Relaxed structures from a DFT study of interstitial N at the 1/2⟨111⟩ edge dislocation in W (Im-3m)

They can include metastable forms and reference structures, such as a clean host or a free molecule. Learned potentials proposed many of the starting structures, and made any amorphous part.

The defect in the dipole's cell (NW609), relaxed in PBEsol with the first 423 atoms held:
610
Lattice="39.8148 0 0 0.4843 31.2347 -2.5757 0 0 7.7272" pbc="T T T"
W 19.298 15.622 -1.289
W 0.711 15.689 -1.291
W 3.355 15.82 -1.294
W 16.659 15.759 -1.286
W 6.01 15.929 -1.294
W 14.012 15.882 -1.284
W 8.679 15.984 -1.291
W 11.351 15.967 -1.287
W 0.592 20.234 -1.29
W 3.272 20.339 -1.292
W 16.762 20.297 -1.286
W 5.967 20.417 -1.292
W 11.377 20.444 -1.288
W 14.076 20.389 -1.286
W 8.672 20.455 -1.29
W 0.388 24.712 -1.285
W 3.152 24.807 -1.289
W 16.925 24.777 -1.291
W 5.909 24.88 -1.291
W 8.663 24.918 -1.29
W 11.415 24.911 -1.289
W 14.168 24.861 -1.289
W 40.011 29.091 -1.287
W 3.028 29.21 -1.289
W 17.08 29.177 -1.29
W 5.849 29.31 -1.29
W 14.257 29.289 -1.29
W 8.653 29.368 -1.291
W 11.45 29.361 -1.29
W 5.374 9.097 -0.057
W 7.901 9.272 -0.063
W 0.574 0.068 -0.001
W 17.627 0.074 -0.002
W 3.426 0.197 -0.001
W 14.772 0.211 -0.003
W 6.273 0.311 -0.003
W 11.928 0.324 0
W 9.102 0.365 -0.002
W 26.237 4.12 -0.001
W 29.012 4.095 0
W 31.789 4.123 0.001
W 23.455 4.192 0
W 34.573 4.195 0
W 20.657 4.295 0.002
W 37.372 4.295 -0.003
W 0.37 4.408 -0.006
W 17.84 4.415 0.005
W 3.21 4.536 -0.01
W 14.991 4.553 0.006
W 6.105 4.687 -0.01
W 12.079 4.715 -0.001
W 9.093 4.819 0
W 23.569 8.638 -0.002
W 26.292 8.576 -0.002
W 29.019 8.553 -0.001
W 31.748 8.574 0.001
W 34.474 8.634 0.002
W 20.855 8.729 0.001
W 37.193 8.722 -0.002
W 18.154 8.838 0.008
W 39.901 8.827 -0.008
W 2.76 8.949 -0.023
W 15.489 8.968 0.026
W 10.375 9.293 0.041
W 31.713 13.048 0.002
W 23.664 13.137 -0.005
W 34.39 13.124 0.003
W 37.052 13.234 0.002
W 21.007 13.252 -0.003
W 18.364 13.384 -0.001
W 39.701 13.363 0
W 2.523 13.502 -0.004
W 15.731 13.528 0.002
W 5.157 13.643 -0.005
W 7.801 13.742 -0.004
W 13.098 13.666 0.002
W 10.452 13.753 0
W 39.592 17.923 -0.003
W 2.43 18.047 -0.005
W 5.097 18.148 -0.005
W 15.82 18.071 0.002
W 7.779 18.21 -0.003
W 10.468 18.217 0
W 13.151 18.166 0.002
W 39.41 22.452 0.003
W 2.308 22.552 -0.002
W 5.031 22.632 -0.004
W 15.933 22.578 -0.001
W 7.758 22.681 -0.003
W 10.486 22.687 -0.001
W 13.212 22.651 0
W 39.164 26.873 0.003
W 2.158 26.983 0
W 16.072 27.02 -0.002
W 4.952 27.076 -0.002
W 7.733 27.134 -0.003
W 10.508 27.145 -0.002
W 13.285 27.104 -0.001
W 36.119 31.087 -0.002
W 38.972 31.217 -0.001
W 12.895 9.13 0.063
W 7.845 6.914 1.249
W 22.458 2.027 1.288
W 33.685 1.962 1.288
W 36.509 2.071 1.286
W 19.623 2.152 1.289
W 39.346 2.193 1.285
W 2.385 2.325 1.284
W 16.77 2.29 1.288
W 13.895 2.44 1.286
W 5.261 2.468 1.286
W 8.141 2.579 1.282
W 11.014 2.568 1.288
W 28.098 6.325 1.287
W 30.85 6.332 1.288
W 22.591 6.436 1.289
W 25.346 6.362 1.287
W 33.605 6.383 1.288
W 19.829 6.534 1.292
W 36.365 6.465 1.286
W 17.058 6.646 1.3
W 39.13 6.564 1.281
W 2.091 6.674 1.271
W 4.908 6.789 1.259
W 14.248 6.765 1.31
W 11.331 6.902 1.325
W 25.418 10.831 1.284
W 28.12 10.79 1.286
W 30.826 10.796 1.288
W 33.528 10.847 1.29
W 22.728 10.913 1.284
W 36.219 10.936 1.29
W 20.054 11.022 1.287
W 38.894 11.047 1.287
W 17.401 11.149 1.293
W 1.731 11.175 1.279
W 4.355 11.326 1.27
W 14.775 11.3 1.302
W 6.958 11.479 1.267
W 9.565 11.543 1.288
W 12.173 11.461 1.306
W 36.124 15.464 1.291
W 20.178 15.576 1.285
W 38.766 15.598 1.287
W 1.592 15.734 1.284
W 17.539 15.714 1.289
W 14.896 15.844 1.292
W 4.239 15.86 1.281
W 12.24 15.945 1.29
W 6.899 15.955 1.283
W 9.57 15.986 1.287
W 38.631 20.154 1.289
W 1.483 20.271 1.284
W 4.169 20.369 1.283
W 6.868 20.435 1.285
W 12.278 20.431 1.289
W 14.973 20.361 1.29
W 9.574 20.457 1.287
W 1.309 24.746 1.289
W 4.072 24.835 1.286
W 15.086 24.836 1.286
W 6.828 24.898 1.285
W 9.58 24.921 1.286
W 12.332 24.899 1.287
W 38.115 29.006 1.289
W 1.141 29.131 1.288
W 18.025 29.135 1.285
W 3.97 29.246 1.286
W 6.786 29.336 1.285
W 12.383 29.343 1.285
W 15.196 29.255 1.286
W 9.586 29.374 1.285
W 3.644 8.994 2.544
W 6.228 9.16 2.504
W 8.746 9.3 2.54
W 18.579 0.028 2.575
W 1.525 0.112 2.575
W 4.377 0.238 2.574
W 15.724 0.166 2.573
W 7.218 0.338 2.571
W 12.874 0.291 2.574
W 10.042 0.362 2.574
W 27.163 4.106 2.575
W 29.937 4.099 2.576
W 32.716 4.143 2.576
W 24.384 4.164 2.575
W 35.505 4.226 2.575
W 21.591 4.258 2.577
W 38.308 4.331 2.572
W 1.313 4.449 2.568
W 18.781 4.373 2.579
W 15.946 4.505 2.583
W 4.167 4.583 2.566
W 7.089 4.737 2.574
W 13.058 4.661 2.581
W 10.076 4.81 2.566
W 24.476 8.614 2.573
W 27.2 8.563 2.574
W 29.928 8.555 2.576
W 32.656 8.59 2.577
W 21.758 8.696 2.575
W 35.381 8.661 2.577
W 19.052 8.8 2.581
W 38.098 8.755 2.572
W 0.982 8.865 2.564
W 16.375 8.921 2.593
W 13.754 9.07 2.625
W 11.222 9.255 2.642
W 32.607 13.068 2.578
W 21.891 13.211 2.572
W 35.28 13.158 2.579
W 19.244 13.339 2.574
W 37.936 13.276 2.577
W 0.766 13.408 2.574
W 16.608 13.479 2.577
W 3.401 13.55 2.571
W 13.976 13.623 2.578
W 6.037 13.683 2.571
W 11.336 13.732 2.577
W 8.685 13.758 2.573
W 37.831 17.834 2.575
W 0.66 17.966 2.572
W 16.705 18.033 2.577
W 3.317 18.084 2.57
W 14.043 18.138 2.578
W 5.99 18.174 2.571
W 8.675 18.219 2.573
W 11.364 18.205 2.576
W 0.498 22.487 2.577
W 16.838 22.548 2.574
W 3.215 22.581 2.572
W 14.12 22.63 2.576
W 5.939 22.653 2.572
W 8.667 22.688 2.573
W 11.395 22.68 2.575
W 40.102 26.911 2.577
W 3.09 27.016 2.574
W 17.005 26.986 2.572
W 5.88 27.1 2.573
W 8.658 27.144 2.573
W 11.433 27.137 2.574
W 14.212 27.08 2.574
W 37.07 31.13 2.574
W 20.015 31.216 2.575
W 3.022 6.712 3.841
W 5.87 6.835 3.829
W 5.223 11.382 3.842
W 7.826 11.514 3.846
W 34.625 1.996 3.863
W 20.57 2.109 3.864
W 37.454 2.111 3.861
W 0.48 2.236 3.86
W 17.724 2.243 3.864
W 3.342 2.372 3.86
W 14.856 2.39 3.862
W 6.223 2.512 3.862
W 11.973 2.532 3.86
W 9.099 2.584 3.859
W 26.263 6.345 3.862
W 29.015 6.322 3.863
W 31.768 6.345 3.864
W 23.51 6.408 3.863
W 34.524 6.407 3.863
W 20.75 6.499 3.866
W 37.286 6.497 3.86
W 0.238 6.599 3.854
W 17.984 6.607 3.872
W 15.193 6.724 3.884
W 8.96 6.919 3.85
W 12.319 6.864 3.899
W 26.318 10.813 3.861
W 29.022 10.786 3.862
W 31.728 10.808 3.864
W 23.624 10.882 3.859
W 34.427 10.874 3.866
W 20.943 10.983 3.861
W 37.113 10.971 3.865
W 18.283 11.105 3.866
W 39.78 11.088 3.86
W 2.609 11.222 3.852
W 15.648 11.246 3.874
W 13.041 11.413 3.883
W 10.437 11.53 3.874
W 37.005 15.508 3.865
W 39.646 15.643 3.862
W 18.419 15.668 3.863
W 2.473 15.778 3.858
W 15.778 15.802 3.867
W 5.124 15.897 3.857
W 13.127 15.916 3.867
W 7.788 15.974 3.86
W 10.46 15.981 3.864
W 39.518 20.195 3.863
W 2.377 20.306 3.859
W 15.868 20.331 3.865
W 5.068 20.395 3.859
W 7.77 20.447 3.861
W 13.178 20.412 3.865
W 10.476 20.453 3.863
W 39.28 24.678 3.868
W 2.231 24.778 3.863
W 16.005 24.808 3.861
W 4.99 24.859 3.861
W 7.746 24.911 3.861
W 10.498 24.919 3.862
W 13.25 24.882 3.862
W 39.063 29.049 3.864
W 2.086 29.171 3.863
W 16.137 29.217 3.861
W 4.91 29.28 3.861
W 13.319 29.319 3.861
W 7.72 29.356 3.861
W 10.518 29.371 3.861
W 16.676 0.12 5.149
W 5.325 0.277 5.149
W 13.822 0.253 5.149
W 8.161 0.356 5.148
W 36.438 4.259 5.149
W 39.246 4.369 5.146
W 2.259 4.491 5.142
W 5.133 4.634 5.141
W 11.078 4.768 5.137
W 25.384 8.593 5.149
W 39.001 8.79 5.146
W 1.873 8.905 5.135
W 4.513 9.043 5.108
W 7.064 9.223 5.073
W 22.777 13.173 5.147
W 20.125 13.295 5.148
W 1.645 13.455 5.149
W 4.278 13.598 5.146
W 6.918 13.717 5.147
W 38.711 17.879 5.149
W 1.544 18.008 5.147
W 4.206 18.118 5.146
W 6.884 18.195 5.147
W 4.122 22.608 5.147
W 6.848 22.669 5.148
W 6.806 27.119 5.148
W 9.583 27.148 5.149
W 15.141 27.052 5.149
W 39.438 0.025 5.15
W 2.475 0.155 5.151
W 10.984 0.347 5.151
W 25.311 4.14 5.151
W 28.088 4.098 5.151
W 30.863 4.108 5.152
W 22.524 4.224 5.152
W 33.644 4.167 5.151
W 19.72 4.334 5.154
W 16.896 4.459 5.158
W 14.028 4.606 5.156
W 8.095 4.783 5.159
W 28.11 8.556 5.15
W 30.838 8.562 5.152
W 33.565 8.611 5.153
W 22.663 8.666 5.15
W 36.287 8.69 5.151
W 19.952 8.763 5.154
W 17.263 8.878 5.163
W 14.616 9.017 5.187
W 12.057 9.2 5.225
W 9.556 9.3 5.156
W 33.499 13.094 5.154
W 36.167 13.195 5.154
W 38.819 13.319 5.152
W 17.486 13.431 5.151
W 14.854 13.577 5.154
W 12.218 13.703 5.154
W 9.568 13.762 5.15
W 17.589 17.992 5.153
W 14.932 18.106 5.154
W 9.572 18.221 5.15
W 12.259 18.189 5.153
W 1.403 22.52 5.151
W 15.027 22.606 5.151
W 9.577 22.69 5.15
W 12.304 22.668 5.151
W 1.223 26.947 5.152
W 4.022 27.047 5.15
W 12.358 27.123 5.15
W 38.021 31.173 5.15
W 32.746 1.932 6.439
W 35.567 2.032 6.438
W 21.515 2.067 6.44
W 18.675 2.197 6.44
W 38.399 2.151 6.436
W 1.431 2.28 6.436
W 15.814 2.339 6.439
W 4.301 2.42 6.437
W 12.933 2.49 6.436
W 7.182 2.55 6.436
W 10.057 2.582 6.439
W 27.181 6.332 6.438
W 29.933 6.325 6.439
W 24.428 6.383 6.439
W 32.686 6.362 6.44
W 35.444 6.435 6.438
W 21.671 6.467 6.441
W 38.208 6.53 6.435
W 1.163 6.636 6.426
W 18.907 6.569 6.446
W 3.961 6.749 6.413
W 6.849 6.882 6.393
W 27.219 10.799 6.437
W 29.924 10.788 6.439
W 32.629 10.825 6.441
W 21.835 10.947 6.436
W 24.52 10.855 6.435
W 35.324 10.903 6.442
W 38.005 11.008 6.439
W 0.849 11.131 6.433
W 19.167 11.063 6.44
W 16.523 11.196 6.447
W 3.483 11.273 6.424
W 6.089 11.435 6.417
W 8.694 11.537 6.429
W 37.886 15.553 6.44
W 16.128 6.685 6.456
W 13.293 6.811 6.466
W 10.273 6.922 6.451
W 13.906 11.357 6.457
W 11.304 11.501 6.455
W 27.301 19.727 -1.323
W 29.92 19.666 -1.295
W 32.521 19.796 -1.267
W 24.687 19.881 -1.325
W 22.072 20.049 -1.306
W 35.121 19.966 -1.275
W 37.75 20.11 -1.284
W 19.428 20.181 -1.293
W 28.217 24.327 -1.252
W 25.263 24.438 -1.324
W 34.636 24.494 -1.258
W 22.454 24.562 -1.311
W 37.434 24.606 -1.276
W 19.684 24.675 -1.299
W 28.535 28.668 -1.285
W 31.41 28.692 -1.28
W 25.649 28.77 -1.28
W 34.295 28.823 -1.283
W 22.773 28.911 -1.286
W 19.916 29.049 -1.29
W 37.164 28.962 -1.285
W 31.758 24.361 -1.233
W 26.511 22.003 -0.121
W 29.024 13.02 -0.003
W 26.337 13.054 -0.005
W 26.378 17.538 -0.011
W 29.03 17.469 -0.007
W 31.686 17.513 0.001
W 34.323 17.64 0.004
W 23.744 17.67 -0.011
W 21.111 17.813 -0.006
W 36.954 17.786 0.001
W 18.472 17.948 0
W 29.07 21.855 -0.017
W 23.964 22.229 -0.049
W 34.097 22.195 0.045
W 36.728 22.336 0.016
W 21.326 22.365 -0.02
W 18.641 22.479 -0.006
W 30.491 26.447 0.004
W 27.497 26.549 0.023
W 33.462 26.61 0.017
W 24.551 26.65 -0.002
W 21.692 26.788 -0.009
W 36.338 26.751 0.01
W 18.872 26.911 -0.005
W 27.61 30.903 0.003
W 30.433 30.886 0.006
W 24.768 30.998 0.005
W 33.268 30.965 0.004
W 21.916 31.127 0.001
W 31.55 22.017 0.084
N 27.931 23.397 0.688
W 26.231 24.404 1.244
W 25.275 1.927 1.289
W 28.079 1.875 1.29
W 30.876 1.888 1.29
W 25.468 15.326 1.277
W 28.135 15.258 1.282
W 30.809 15.264 1.287
W 33.475 15.341 1.292
W 22.818 15.442 1.279
W 28.164 19.701 1.272
W 30.78 19.712 1.297
W 25.56 19.84 1.253
W 33.381 19.856 1.307
W 22.948 19.998 1.267
W 35.993 20.017 1.298
W 20.313 20.139 1.28
W 17.653 20.26 1.288
W 29.734 24.292 1.345
W 32.729 24.408 1.332
W 23.389 24.526 1.265
W 35.577 24.532 1.311
W 20.604 24.637 1.274
W 38.358 24.643 1.297
W 17.843 24.744 1.283
W 26.612 28.73 1.302
W 29.499 28.662 1.303
W 32.37 28.729 1.294
W 23.729 28.865 1.292
W 35.252 28.87 1.292
W 20.866 29.003 1.286
W 27.411 22.036 2.491
W 24.856 22.18 2.507
W 22.221 22.325 2.55
W 27.231 13.037 2.571
W 29.921 13.021 2.574
W 24.553 13.105 2.57
W 27.259 17.506 2.566
W 29.915 17.476 2.571
W 24.621 17.623 2.565
W 32.565 17.554 2.577
W 35.199 17.689 2.579
W 21.989 17.765 2.567
W 19.353 17.905 2.574
W 32.389 22.076 2.649
W 34.963 22.249 2.609
W 19.543 22.443 2.566
W 37.617 22.377 2.587
W 28.51 26.426 2.598
W 31.513 26.512 2.596
W 25.523 26.611 2.582
W 22.637 26.747 2.568
W 34.428 26.66 2.589
W 37.283 26.794 2.584
W 19.809 26.872 2.569
W 28.551 30.884 2.58
W 31.377 30.904 2.584
W 25.718 30.961 2.581
W 34.218 31.003 2.577
W 22.867 31.083 2.578
W 29.898 21.895 2.655
W 26.432 19.799 3.826
W 23.823 19.947 3.837
W 24.333 24.485 3.827
W 21.532 24.602 3.845
W 26.211 1.905 3.866
W 29.01 1.869 3.867
W 31.809 1.907 3.865
W 23.397 1.993 3.865
W 26.355 15.296 3.853
W 29.026 15.251 3.858
W 31.7 15.283 3.864
W 23.7 15.401 3.853
W 34.359 15.379 3.867
W 21.057 15.531 3.858
W 29.034 19.686 3.853
W 31.65 19.751 3.881
W 34.248 19.913 3.88
W 21.195 20.095 3.851
W 36.87 20.066 3.871
W 18.542 20.222 3.861
W 30.768 24.317 3.927
W 27.229 24.374 3.89
W 33.69 24.454 3.897
W 36.507 24.569 3.883
W 18.764 24.71 3.856
W 27.576 28.682 3.871
W 30.45 28.663 3.877
W 24.688 28.819 3.871
W 33.334 28.777 3.871
W 36.209 28.918 3.867
W 21.818 28.959 3.863
W 18.969 29.093 3.861
W 28.127 13.025 5.147
W 25.444 13.077 5.146
W 28.142 17.48 5.137
W 30.799 17.488 5.146
W 25.498 17.576 5.137
W 22.865 17.717 5.139
W 20.233 17.86 5.148
W 28.222 21.957 5.103
W 25.699 22.115 5.07
W 23.102 22.279 5.112
W 20.438 22.406 5.137
W 17.74 22.514 5.148
W 23.591 26.7 5.143
W 20.749 26.831 5.144
W 17.936 26.949 5.147
W 30.817 13.03 5.152
W 33.444 17.593 5.153
W 36.076 17.737 5.153
W 30.707 21.948 5.235
W 33.23 22.143 5.213
W 35.841 22.293 5.174
W 38.513 22.415 5.159
W 29.492 26.412 5.168
W 26.493 26.55 5.164
W 32.49 26.558 5.171
W 35.385 26.707 5.165
W 38.226 26.835 5.157
W 26.666 30.928 5.155
W 29.493 30.88 5.156
W 32.321 30.931 5.157
W 23.818 31.039 5.155
W 35.169 31.045 5.152
W 20.965 31.172 5.152
W 27.145 1.885 6.442
W 29.942 1.875 6.442
W 24.337 1.959 6.44
W 27.245 15.274 6.431
W 29.918 15.251 6.436
W 32.588 15.31 6.442
W 24.584 15.362 6.429
W 35.243 15.42 6.443
W 21.937 15.486 6.433
